Relaxed surfaces of Ba2Pd17 (R-3m)

Miller indices refer to the conventional cell with roughly a = 9.4 Å, c = 13.7 Å. A slab's termination, or an adsorbate's site, needn't be the most stable one. Unless it was free, the lattice is the bulk crystal's, which may come from another functional.

A (10-11) slab (4 Ba and 34 Pd atoms), relaxed in RPBE with the first 19 atoms held:
38
Lattice="7.1374 0 0 -0.8698 7.0842 0 0 0 28.7858" pbc="T T F"
Pd 1.702 1.584 6.731
Ba 1.264 5.196 6.685
Pd 4.902 5.202 6.731
Pd 4.497 0.566 7.065
Pd 6.254 2.551 7.065
Pd 3.634 3.1 7.962
Pd -0.861 7.077 8.327
Pd 2.716 0.789 9.099
Pd 0.964 2.859 9.074
Pd 5.816 4.292 9.099
Pd 3.547 5.779 9.074
Pd 5.436 1.505 9.801
Pd 0.88 5.536 10.159
Pd 0.959 0.994 11.128
Pd 5.398 6.011 11.128
Ba 3.252 3.437 11.465
Pd -0.367 3.471 11.495
Pd 2.778 7.025 11.495
Pd 5.833 1.154 12.593
Pd 0.878 2.387 13.685
Pd 4.006 5.922 13.685
Ba 0.394 5.966 13.723
Pd 3.557 1.321 14.056
Pd 5.39 3.393 14.056
Pd 2.769 3.865 15.045
Pd 6.233 0.8 15.374
Pd 1.799 1.525 16.086
Pd 0.116 3.628 16.109
Pd 4.973 5.112 16.086
Pd 2.681 6.527 16.109
Pd 4.491 2.342 16.803
Pd 0.022 6.295 17.209
Pd 0.054 1.748 18.124
Pd 4.54 6.818 18.124
Pd 2.792 0.719 18.464
Pd 5.895 4.226 18.464
Ba 2.372 4.216 18.592
Pd 4.888 1.99 19.563

A (10-11) slab (4 Ba and 34 Pd atoms), relaxed in RPBE with the first 19 atoms held:
38
Lattice="7.1374 0 0 -0.8698 7.0842 0 0 0 28.7858" pbc="T T F"
Pd 4.903 1.977 6.711
Ba 2.385 4.204 7.692
Pd 2.805 0.699 7.796
Pd 5.915 4.215 7.796
Pd 0.074 1.734 8.137
Pd 4.556 6.8 8.137
Pd 0.035 6.283 9.069
Pd 4.512 2.323 9.476
Pd 1.829 1.539 10.171
Pd 0.09 3.607 10.171
Pd 4.963 5.081 10.171
Pd 2.699 6.556 10.171
Pd 6.273 0.765 10.866
Pd 2.778 3.857 11.258
Pd 3.569 1.314 12.226
Pd 5.398 3.382 12.226
Pd 0.88 2.368 12.593
Pd 4.025 5.922 12.593
Ba 0.406 5.955 12.563
Pd 5.841 1.147 13.685
Ba 3.262 3.429 14.828
Pd -0.35 3.471 14.786
Pd 2.78 7.009 14.786
Pd 0.975 0.992 15.149
Pd 5.401 5.996 15.149
Pd 0.874 5.542 16.15
Pd 5.446 1.496 16.476
Pd 2.725 0.79 17.184
Pd 0.965 2.853 17.212
Pd 5.816 4.284 17.184
Pd 3.554 5.778 17.212
Pd -0.859 7.074 17.967
Pd 3.637 3.097 18.324
Pd 4.501 0.562 19.222
Pd 6.258 2.548 19.222
Pd 1.708 1.581 19.554
Ba 1.268 5.193 19.607
Pd 4.906 5.196 19.554

A (10-11) slab with O added as an adsorbate (4 Ba, 1 O and 34 Pd atoms), relaxed in RPBE with the first 19 atoms held:
39
Lattice="7.1374 0 0 -0.8698 7.0842 0 0 0 28.7858" pbc="T T F"
Pd 4.903 1.977 6.711
Ba 2.385 4.204 7.692
Pd 2.805 0.699 7.796
Pd 5.915 4.215 7.796
Pd 0.074 1.734 8.137
Pd 4.556 6.8 8.137
Pd 0.035 6.283 9.069
Pd 4.512 2.323 9.476
Pd 1.829 1.539 10.171
Pd 0.09 3.607 10.171
Pd 4.963 5.081 10.171
Pd 2.699 6.556 10.171
Pd 6.273 0.765 10.866
Pd 2.778 3.857 11.258
Pd 3.569 1.314 12.226
Pd 5.398 3.382 12.226
Pd 0.88 2.368 12.593
Pd 4.025 5.922 12.593
Ba 0.406 5.955 12.563
Pd 5.844 1.145 13.69
Ba 3.264 3.427 14.829
Pd -0.336 3.471 14.792
Pd 2.786 7.003 14.79
Pd 0.97 0.991 15.183
Pd 5.419 5.995 15.17
Pd 0.894 5.531 16.19
Pd 5.452 1.497 16.479
Pd 2.757 0.797 17.183
Pd 0.984 2.855 17.25
Pd 5.833 4.258 17.181
Pd 3.586 5.782 17.234
Pd 0.064 0.064 17.98
Pd 3.65 3.125 18.31
Pd 4.567 0.587 19.192
Pd 6.342 2.521 19.375
Pd 4.981 5.275 19.537
Pd 1.796 1.543 19.582
Ba 1.367 5.211 19.816
O 6.303 4.16 20.53

A (10-11) slab with O added as an adsorbate (4 Ba, 1 O and 34 Pd atoms), relaxed in RPBE with the first 19 atoms held:
39
Lattice="7.1374 0 0 -0.8698 7.0842 0 0 0 28.7858" pbc="T T F"
Pd 1.702 1.584 6.731
Ba 1.264 5.196 6.685
Pd 4.902 5.202 6.731
Pd 4.497 0.566 7.065
Pd 6.254 2.551 7.065
Pd 3.634 3.1 7.962
Pd -0.861 7.077 8.327
Pd 2.716 0.789 9.099
Pd 0.964 2.859 9.074
Pd 5.816 4.292 9.099
Pd 3.547 5.779 9.074
Pd 5.436 1.505 9.801
Pd 0.88 5.536 10.159
Pd 0.959 0.994 11.128
Pd 5.398 6.011 11.128
Ba 3.252 3.437 11.465
Pd -0.367 3.471 11.495
Pd 2.778 7.025 11.495
Pd 5.833 1.154 12.593
Pd 0.88 2.393 13.691
Pd 4.005 5.927 13.701
Ba 0.405 5.972 13.727
Pd 3.58 1.313 14.088
Pd 5.407 3.386 14.075
Pd 2.772 3.87 15.054
Pd 6.254 0.788 15.39
Pd 1.808 1.541 16.086
Pd 0.142 3.669 16.13
Pd 4.962 5.109 16.098
Pd 2.669 6.542 16.195
Pd 4.508 2.359 16.777
Pd 0.016 6.303 17.232
Pd 0 1.747 18.105
Pd 4.55 6.773 18.153
Pd 2.712 0.772 18.527
Pd 5.913 4.228 18.478
Ba 2.312 4.204 18.876
Pd 4.912 1.998 19.544
O 3.003 2 20.086

A (10-11) slab with CO added as an adsorbate (4 Ba, 1 C, 1 O and 34 Pd atoms), relaxed in RPBE with the first 19 atoms held:
40
Lattice="7.1374 0 0 -0.8698 7.0842 0 0 0 28.7858" pbc="T T F"
Pd 1.702 1.584 6.731
Ba 1.264 5.196 6.685
Pd 4.902 5.202 6.731
Pd 4.497 0.566 7.065
Pd 6.254 2.551 7.065
Pd 3.634 3.1 7.962
Pd -0.861 7.077 8.327
Pd 2.716 0.789 9.099
Pd 0.964 2.859 9.074
Pd 5.816 4.292 9.099
Pd 3.547 5.779 9.074
Pd 5.436 1.505 9.801
Pd 0.88 5.536 10.159
Pd 0.959 0.994 11.128
Pd 5.398 6.011 11.128
Ba 3.252 3.437 11.465
Pd -0.367 3.471 11.495
Pd 2.778 7.025 11.495
Pd 5.833 1.154 12.593
Pd 0.874 2.389 13.683
Pd 4.02 5.917 13.694
Ba 0.398 5.967 13.723
Pd 3.577 1.317 14.073
Pd 5.393 3.389 14.06
Pd 2.764 3.859 15.056
Pd 6.245 0.787 15.408
Pd 1.826 1.522 16.087
Pd 0.098 3.603 16.123
Pd 4.958 5.087 16.117
Pd 2.687 6.517 16.109
Pd 4.492 2.351 16.844
Pd 0.02 6.286 17.175
Pd 0.072 1.726 18.113
Pd 4.527 6.774 18.206
Pd 2.754 0.689 18.529
Pd 5.918 4.202 18.495
Ba 2.332 4.174 18.707
Pd 4.922 1.947 19.661
C 4.177 0.053 19.859
O 3.132 6.386 20.794

A (10-11) slab with CO added as an adsorbate (4 Ba, 1 C, 1 O and 34 Pd atoms), relaxed in RPBE with the first 19 atoms held:
40
Lattice="7.1374 0 0 -0.8698 7.0842 0 0 0 28.7858" pbc="T T F"
Pd 4.903 1.977 6.711
Ba 2.385 4.204 7.692
Pd 2.805 0.699 7.796
Pd 5.915 4.215 7.796
Pd 0.074 1.734 8.137
Pd 4.556 6.8 8.137
Pd 0.035 6.283 9.069
Pd 4.512 2.323 9.476
Pd 1.829 1.539 10.171
Pd 0.09 3.607 10.171
Pd 4.963 5.081 10.171
Pd 2.699 6.556 10.171
Pd 6.273 0.765 10.866
Pd 2.778 3.857 11.258
Pd 3.569 1.314 12.226
Pd 5.398 3.382 12.226
Pd 0.88 2.368 12.593
Pd 4.025 5.922 12.593
Ba 0.406 5.955 12.563
Pd 5.834 1.147 13.691
Ba 3.265 3.431 14.823
Pd -0.344 3.465 14.778
Pd 2.779 7.018 14.791
Pd 0.973 0.988 15.144
Pd 5.403 6.006 15.162
Pd 0.886 5.524 16.148
Pd 5.414 1.528 16.515
Pd 2.725 0.765 17.217
Pd 0.962 2.839 17.203
Pd 5.81 4.298 17.195
Pd 3.552 5.789 17.214
Pd -0.83 7.06 17.91
Pd 3.629 3.075 18.306
Pd 6.244 2.589 19.216
Pd 4.512 0.549 19.363
Pd 1.683 1.6 19.562
Ba 1.225 5.167 19.634
Pd 4.873 5.182 19.638
C 4.245 6.574 20.925
O 4.242 6.671 22.107

A (10-11) slab (4 Ba and 34 Pd atoms), relaxed in r2SCAN with the first 13 atoms held:
38
Lattice="6.9964 0 0 -0.8498 6.9446 0 0 0 28.5357" pbc="T T F"
Pd 0.947 0.972 12.299
Pd 5.297 5.886 12.299
Ba 3.188 3.371 12.629
Pd -0.355 3.406 12.66
Pd 2.723 6.884 12.66
Pd 5.722 1.128 13.732
Pd 0.874 2.318 14.804
Ba 0.409 5.83 14.835
Pd 3.952 5.796 14.804
Pd 3.5 1.284 15.165
Pd 5.297 3.315 15.165
Pd 2.723 3.782 16.118
Pd 6.157 0.743 16.501
Ba 1.238 5.097 7.884
Pd 1.67 1.546 7.988
Pd 4.815 5.099 7.988
Pd 4.411 0.552 8.311
Pd 6.135 2.499 8.311
Pd 3.56 3.042 9.178
Pd -0.839 6.935 9.54
Pd 2.671 0.781 10.309
Pd 0.956 2.815 10.282
Pd 5.696 4.199 10.309
Pd 3.468 5.653 10.282
Pd 5.333 1.472 10.998
Pd 0.861 5.431 11.327
Pd 1.794 1.481 17.168
Pd 0.136 3.535 17.183
Pd 4.895 4.984 17.168
Pd 2.655 6.381 17.183
Pd 4.423 2.277 17.846
Pd 0.055 6.144 18.271
Pd 0.092 1.689 19.176
Pd 4.481 6.648 19.176
Pd 2.763 0.672 19.5
Pd 5.815 4.12 19.5
Ba 2.348 4.114 19.672
Pd 4.814 1.931 20.546

A (10-11) slab (8 Ba and 68 Pd atoms), relaxed in r2SCAN:
76
Lattice="6.9964 0 0 1.6996 13.8893 0 0 0 29.6076" pbc="T T F"
Pd 1.201 7.259 7.989
Ba 5.73 5.082 8.883
Ba 6.609 12.036 8.935
Pd 2.187 5.061 9.04
Pd 6.148 8.521 9.038
Pd 5.321 1.537 9.06
Pd 3.041 12.047 9.057
Pd 2.582 0.549 9.391
Pd 0.859 2.496 9.384
Pd 3.47 7.5 9.366
Pd 1.716 9.484 9.367
Pd 3.427 3.031 10.254
Pd 4.29 9.993 10.262
Pd 8.684 13.876 10.615
Pd 7.812 6.92 10.684
Pd 6.03 2.818 11.348
Pd 3.529 5.65 11.345
Pd 4.324 0.774 11.384
Pd 1.291 4.196 11.38
Pd 5.176 7.719 11.371
Pd 6.892 9.763 11.355
Pd 2.145 11.147 11.374
Pd 4.379 12.593 11.359
Pd 1.657 1.471 12.073
Pd 2.532 8.429 12.076
Pd 6.121 5.42 12.398
Pd 6.988 12.376 12.401
Pd 6.044 0.977 13.371
Pd 1.698 5.883 13.36
Pd 6.893 7.916 13.369
Pd 2.554 12.821 13.383
Ba 3.798 3.365 13.697
Pd 7.332 3.413 13.736
Pd 4.274 6.867 13.732
Ba 4.656 10.31 13.697
Pd 8.191 10.351 13.732
Pd 5.127 13.815 13.737
Pd 1.276 1.136 14.8
Pd 2.123 8.065 14.807
Pd 6.122 2.334 15.876
Pd 3.064 5.788 15.872
Ba 6.598 5.836 15.911
Pd 6.968 9.275 15.871
Pd 3.904 12.739 15.876
Ba 7.439 12.781 15.911
Pd 3.502 1.285 16.239
Pd 1.701 3.318 16.247
Pd 4.352 8.224 16.237
Pd 2.545 10.27 16.225
Pd 4.275 3.781 17.21
Pd 5.107 10.715 17.206
Pd 0.868 0.773 17.531
Pd 1.742 7.73 17.535
Pd 5.22 1.482 18.236
Pd 2.108 5.005 18.228
Pd 6.072 8.427 18.224
Pd 7.717 10.498 18.248
Pd 2.953 11.943 18.233
Pd 6.866 3.552 18.262
Pd 4.366 6.384 18.26
Pd 5.204 13.328 18.252
Pd 2.583 2.281 18.923
Pd 3.411 9.215 18.992
Pd 7.806 13.098 19.346
Pd 6.969 6.17 19.354
Pd 6.925 1.702 20.241
Pd 2.541 6.705 20.224
Pd 7.813 8.652 20.216
Pd 3.383 13.606 20.241
Pd 5.075 7.664 20.548
Pd 4.248 0.68 20.569
Pd 1.212 4.14 20.568
Pd 2.058 11.043 20.551
Ba 4.666 4.119 20.724
Ba 5.487 11.055 20.673
Pd 2.198 1.942 21.619

A (11-20) slab (6 Ba and 51 Pd atoms), relaxed in r2SCAN with the first 19 atoms held:
57
Lattice="6.9964 0 0 1.6996 10.3394 0 0 0 28.3553" pbc="T T F"
Pd 1.344 1.605 12.537
Ba 4.887 1.652 12.537
Pd 6.986 4.147 12.537
Pd 4.348 5.17 12.537
Pd 1.71 6.192 12.537
Ba 3.809 8.688 12.537
Pd 7.352 8.734 12.537
Pd 2.647 3.658 13.893
Pd 6.049 6.681 13.893
Pd 0 0 14.462
Pd 2.574 0.984 14.859
Pd 0.425 2.585 14.856
Pd 5.273 4.186 14.852
Pd 3.423 6.153 14.852
Pd 1.275 7.755 14.856
Pd 6.122 9.356 14.859
Pd 0.85 5.17 15.249
Pd 5.199 1.512 15.818
Pd 3.497 8.828 15.818
Pd 3.498 0 7.87
Ba 2.95 3.403 7.908
Pd 6.59 3.489 7.925
Pd 2.106 6.85 7.925
Ba 5.746 6.936 7.908
Pd 0.872 0.996 8.157
Pd 7.824 9.343 8.157
Pd 5.234 1.489 9.157
Pd 3.462 8.85 9.157
Pd 0.85 5.17 9.719
Pd 2.616 0.995 10.247
Pd 5.252 4.186 10.168
Pd 3.444 6.154 10.168
Pd 6.08 9.344 10.247
Pd 7.386 2.598 10.299
Pd 1.31 7.741 10.299
Pd 0 0 10.731
Pd 2.639 3.687 11.168
Pd 6.057 6.652 11.168
Pd 0.86 1.027 17.083
Ba 2.941 3.547 17.091
Ba 5.755 6.792 17.091
Pd 7.836 9.313 17.083
Pd 3.498 0 17.171
Pd 6.493 3.547 17.173
Pd 2.203 6.792 17.173
Pd 5.018 1.692 18.722
Pd 3.678 8.647 18.722
Pd 0.85 5.17 19.278
Pd 0 0 19.483
Pd 2.502 0.898 19.462
Pd 0.449 2.577 19.472
Pd 5.346 4.286 19.488
Pd 3.35 6.053 19.488
Pd 8.247 7.762 19.472
Pd 6.194 9.442 19.462
Pd 2.896 3.466 20.049
Pd 5.8 6.873 20.049

A (01-12) slab (8 Ba and 68 Pd atoms), relaxed in r2SCAN:
76
Lattice="9.2741 0 0 0 13.9929 0 0 0 26.1394" pbc="T T F"
Pd 2.349 7.366 7.962
Pd 6.926 7.366 7.962
Ba 0 9.961 8.737
Ba 0 3.038 8.761
Pd 0 6.547 8.974
Pd 3.312 2.646 9.083
Pd 5.962 2.646 9.083
Pd 3.304 9.588 9.067
Pd 5.97 9.588 9.067
Pd 0 13.51 9.219
Pd 4.637 6.966 9.473
Pd 2.347 12.27 9.514
Pd 6.927 12.27 9.514
Pd 2.306 5.274 9.569
Pd 6.968 5.274 9.569
Pd 4.637 13.931 9.575
Pd 1.998 0.822 10.35
Pd 7.276 0.822 10.35
Pd 1.937 7.846 10.518
Pd 7.337 7.846 10.518
Pd 4.637 11.322 10.496
Pd 4.637 4.375 10.553
Pd 4.637 1.694 11.526
Pd 2.298 3.412 11.478
Pd 6.976 3.412 11.478
Pd 4.637 8.65 11.542
Pd 2.301 10.428 11.492
Pd 6.973 10.428 11.492
Pd 0 2.123 11.972
Pd 3.273 13.037 12.008
Pd 6.001 13.037 12.008
Ba 0 5.743 12.133
Pd 3.285 6.064 12.064
Pd 5.989 6.064 12.064
Pd 0 9.184 12.073
Ba 0 12.725 12.178
Pd 2.309 1.254 13.032
Pd 6.966 1.254 13.032
Pd 2.329 8.292 13.107
Pd 6.946 8.292 13.107
Ba 4.637 3.803 14.006
Ba 4.637 10.814 13.961
Pd 4.637 0.362 14.066
Pd 1.352 3.481 14.075
Pd 7.922 3.481 14.075
Pd 1.364 10.502 14.131
Pd 7.91 10.502 14.131
Pd 4.637 7.423 14.168
Pd 0 0.896 14.598
Pd 0 7.852 14.613
Pd 2.336 13.111 14.648
Pd 6.938 13.111 14.648
Pd 2.339 6.134 14.661
Pd 6.935 6.134 14.661
Pd 2.7 1.7 15.621
Pd 6.574 1.7 15.621
Pd 0 5.171 15.586
Pd 0 12.217 15.643
Pd 2.639 8.724 15.789
Pd 6.635 8.724 15.789
Pd 2.331 4.272 16.571
Pd 6.943 4.272 16.571
Pd 0 9.608 16.565
Pd 2.29 11.268 16.625
Pd 6.984 11.268 16.625
Pd 0 2.579 16.666
Pd 4.637 10.028 16.92
Pd 1.325 6.9 17.057
Pd 7.949 6.9 17.057
Pd 1.333 13.951 17.072
Pd 7.941 13.951 17.072
Pd 4.637 2.998 17.165
Ba 4.637 6.508 17.379
Ba 4.637 13.578 17.403
Pd 2.288 2.18 18.178
Pd 6.986 2.18 18.178

A (0001) slab (6 Ba and 51 Pd atoms), relaxed in r2SCAN with the first 19 atoms held:
57
Lattice="9.2741 0 0 -4.637 8.0316 0 0 0 28.0674" pbc="T T F"
Ba 0 5.354 12.403
Pd 2.712 0 12.497
Pd 6.562 0 12.497
Pd -1.356 2.348 12.497
Pd 1.356 2.348 12.497
Pd -3.281 5.683 12.497
Pd 3.281 5.683 12.497
Ba 4.637 2.677 12.59
Pd 0 0 13.833
Pd -2.315 4.018 14.591
Pd 2.315 4.018 14.591
Pd 0 8.027 14.591
Pd 0 2.677 14.749
Pd -2.319 6.693 14.749
Pd 2.319 6.693 14.749
Pd 2.315 1.336 14.906
Pd 6.959 1.336 14.906
Pd 4.637 5.359 14.906
Pd 0 5.354 15.664
Ba 0 0 7.915
Ba 0 5.354 8.029
Pd 3.314 0.335 8.062
Pd 5.96 0.335 8.062
Pd 1.947 2.703 8.062
Pd 7.327 2.703 8.062
Pd 3.27 4.995 8.062
Pd 6.004 4.995 8.062
Pd 4.637 2.677 9.04
Pd 0 2.67 10.056
Pd -2.325 6.697 10.056
Pd 2.325 6.697 10.056
Pd 2.348 1.356 10.281
Pd 6.926 1.356 10.281
Pd 4.637 5.32 10.281
Pd -2.315 4.018 10.476
Pd 2.315 4.018 10.476
Pd 0 8.027 10.476
Pd 0 0 11.152
Ba 4.637 2.677 16.796
Pd -1.363 3.03 16.978
Pd 1.363 3.03 16.978
Pd -2.694 5.336 16.978
Pd 2.694 5.336 16.978
Pd -1.331 7.697 16.978
Pd 1.331 7.697 16.978
Ba 0 0 17.154
Pd 0 5.354 18.42
Pd 2.347 1.355 19.006
Pd 6.927 1.355 19.006
Pd 4.637 5.322 19.006
Pd 4.637 0.003 19.311
Pd 0 2.665 19.287
Pd 2.321 4.014 19.311
Pd 6.953 4.014 19.311
Pd -2.329 6.699 19.287
Pd 2.329 6.699 19.287
Pd 4.637 2.677 19.757

A (11-23) slab (8 Ba and 68 Pd atoms), relaxed in r2SCAN with the first 27 atoms held:
76
Lattice="6.9964 0 0 -0.8498 14.8407 0 0 0 29.2703" pbc="T T F"
Pd 1.724 3.635 12.904
Pd 4.802 11.053 12.909
Pd 2.648 6.147 13.02
Ba 1.259 11.069 12.953
Pd 5.722 13.568 13.02
Pd 0.495 1.242 13.13
Ba 4.038 1.226 13.087
Pd 3.573 8.66 13.136
Pd 6.147 3.606 13.964
Pd 5.287 6.504 13.978
Pd 0.947 7.945 13.964
Pd 3.5 13.039 14.361
Pd 0.874 14.122 14.522
Pd 5.722 9.221 14.635
Pd 3.573 4.32 14.748
Pd 0.947 5.403 14.909
Pd 3.5 10.497 15.306
Pd 6.157 11.939 15.292
Pd 5.297 14.837 15.306
Pd 4.802 2.36 16.14
Pd 0.874 9.782 16.135
Ba 1.259 2.376 16.183
Pd 5.722 4.875 16.25
Ba 3.188 7.373 16.318
Pd 1.799 12.295 16.25
Pd -0.355 7.389 16.361
Pd 2.723 14.807 16.366
Pd 5.23 0.768 8.088
Pd 2.495 1.748 8.205
Pd -0.015 2.492 8.886
Pd 4.397 13.12 8.964
Pd 0.021 14.509 8.974
Ba 2.108 4.982 9.601
Pd 5.692 4.932 9.736
Pd 1.686 12.358 9.704
Pd -0.358 7.419 9.756
Ba 4.004 9.899 9.768
Pd 3.513 0.015 9.912
Pd 4.401 2.578 9.932
Pd 0.488 9.983 10.061
Pd 6.153 12.247 10.661
Pd 6.148 0.347 10.815
Pd 1.817 1.852 10.789
Pd 4.398 6.891 11.148
Pd 1.748 7.973 11.291
Pd 6.555 3.07 11.432
Pd 3.564 12.976 11.555
Pd 0.93 14.089 11.712
Pd 0.027 5.797 12.047
Pd 4.317 4.346 12.07
Pd 6.137 8.683 12.064
Pd 5.307 9.748 17.218
Pd 4.423 12.643 17.229
Pd 0.134 14.105 17.206
Pd 3.506 4.342 17.553
Pd 0.885 5.452 17.699
Pd 5.736 0.537 17.841
Pd 2.713 10.453 17.981
Pd 0.049 11.552 18.117
Pd 3.468 1.751 18.491
Pd 6.114 3.261 18.472
Pd 5.3 6.202 18.501
Pd 0.883 1.049 19.346
Pd 3.973 8.495 19.32
Pd 1.769 3.613 19.377
Pd 2.708 6.121 19.535
Pd 4.806 11.042 19.518
Pd 5.76 13.523 19.536
Ba 0.445 8.562 19.563
Ba 2.34 13.471 19.667
Pd 0.035 5.363 20.311
Pd 5.301 1.134 20.385
Pd 4.409 3.979 20.351
Pd 2.786 1.879 21.071
Pd 4.808 6.624 21.056
Pd 0.04 2.875 21.187

A (11-20) slab (12 Ba and 102 Pd atoms), relaxed in r2SCAN:
114
Lattice="6.9964 0 0 3.3992 20.6788 0 0 0 29.7111" pbc="T T F"
Pd 6.901 20.648 7.914
Pd 6.672 3.437 8.019
Ba 2.967 3.46 7.98
Ba 7.43 17.172 8.013
Pd 3.729 17.197 8.061
Pd 0.879 0.969 8.222
Pd 9.523 19.662 8.238
Pd 5.229 1.462 9.197
Pd 5.175 19.179 9.226
Pd 3.733 8.623 9.64
Pd 6.648 12.058 9.684
Pd 7.724 5.174 9.966
Pd 2.668 15.492 10.02
Pd 3.286 6.054 10.134
Pd 5.212 4.164 10.162
Pd 8.258 7.746 10.168
Pd 6.187 9.472 10.172
Pd 4.194 11.205 10.198
Pd 2.128 12.926 10.202
Pd 7.105 14.616 10.19
Pd 5.182 16.496 10.215
Pd 2.62 0.975 10.289
Pd 7.784 19.679 10.309
Pd 7.367 2.562 10.382
Pd 8.687 10.336 10.439
Pd 3.035 18.096 10.418
Pd 5.796 6.864 10.82
Pd 3.404 20.669 10.818
Pd 4.596 13.803 10.868
Pd 2.631 3.644 11.174
Pd 7.757 17.033 11.207
Pd 4.366 5.189 12.452
Pd 1.725 6.189 12.493
Pd 7.344 8.74 12.479
Pd 3.031 11.944 12.514
Pd 8.661 14.491 12.541
Pd 6.029 15.487 12.514
Pd 1.396 1.585 12.604
Ba 4.878 1.662 12.555
Pd 7.01 4.137 12.584
Ba 3.809 8.724 12.601
Pd 3.396 16.539 12.637
Ba 5.514 19.005 12.617
Pd 9.014 19.079 12.637
Ba 6.595 11.964 12.662
Pd 6.123 6.654 13.694
Pd 4.258 14.029 13.724
Pd 2.675 3.663 13.889
Pd 7.741 16.994 13.909
Pd 1.705 10.351 14.456
Pd 10.387 20.666 14.498
Pd 5.276 4.217 14.792
Pd 3.454 6.178 14.765
Pd 1.282 7.759 14.78
Pd 6.128 9.375 14.844
Pd 6.952 14.496 14.846
Pd 2.57 0.953 14.92
Pd 0.425 2.585 14.856
Pd 4.294 11.353 14.866
Pd 2.125 12.924 14.856
Pd 5.118 16.474 14.867
Pd 9.964 18.089 14.931
Pd 7.791 19.67 14.947
Pd 0.859 5.182 15.213
Pd 9.541 15.497 15.255
Pd 5.171 1.506 15.822
Pd 3.504 8.854 15.802
Pd 6.987 11.819 15.987
Pd 5.123 19.194 16.017
Ba 4.651 13.884 17.049
Pd 0.836 1.033 17.128
Pd 6.45 3.585 17.107
Pd 2.231 6.769 17.074
Ba 5.732 6.844 17.094
Pd 7.849 9.31 17.074
Ba 7.436 17.124 17.11
Ba 2.969 3.508 17.156
Pd 5.216 10.362 17.197
Pd 2.584 11.358 17.17
Pd 8.214 13.904 17.197
Pd 3.901 17.108 17.232
Pd 9.52 19.66 17.218
Pd 6.88 20.66 17.26
Pd 5.215 1.526 18.537
Pd 3.488 8.815 18.504
Pd 6.649 12.046 18.843
Pd 7.842 5.179 18.894
Pd 5.45 18.984 18.891
Pd 0.479 2.607 19.329
Pd 8.21 7.753 19.293
Pd 2.558 15.512 19.272
Pd 5.226 4.195 19.422
Pd 3.462 6.17 19.402
Pd 2.634 1.006 19.549
Pd 6.063 9.353 19.496
Pd 4.141 11.233 19.521
Pd 9.117 12.922 19.509
Pd 7.052 14.643 19.513
Pd 5.058 16.376 19.539
Pd 2.987 18.102 19.543
Pd 7.959 19.794 19.577
Pd 8.577 10.357 19.691
Pd 3.522 20.674 19.745
Pd 4.598 13.791 20.027
Pd 7.513 17.225 20.071
Pd 2.617 3.707 20.514
Pd 6.07 6.67 20.485
Pd 6.967 4.2 21.489
Pd 1.723 6.187 21.473
Pd 7.517 8.651 21.65
Pd 1.174 1.733 21.692
Ba 4.879 1.71 21.731
Ba 3.816 8.676 21.698
Pd 4.345 5.2 21.797
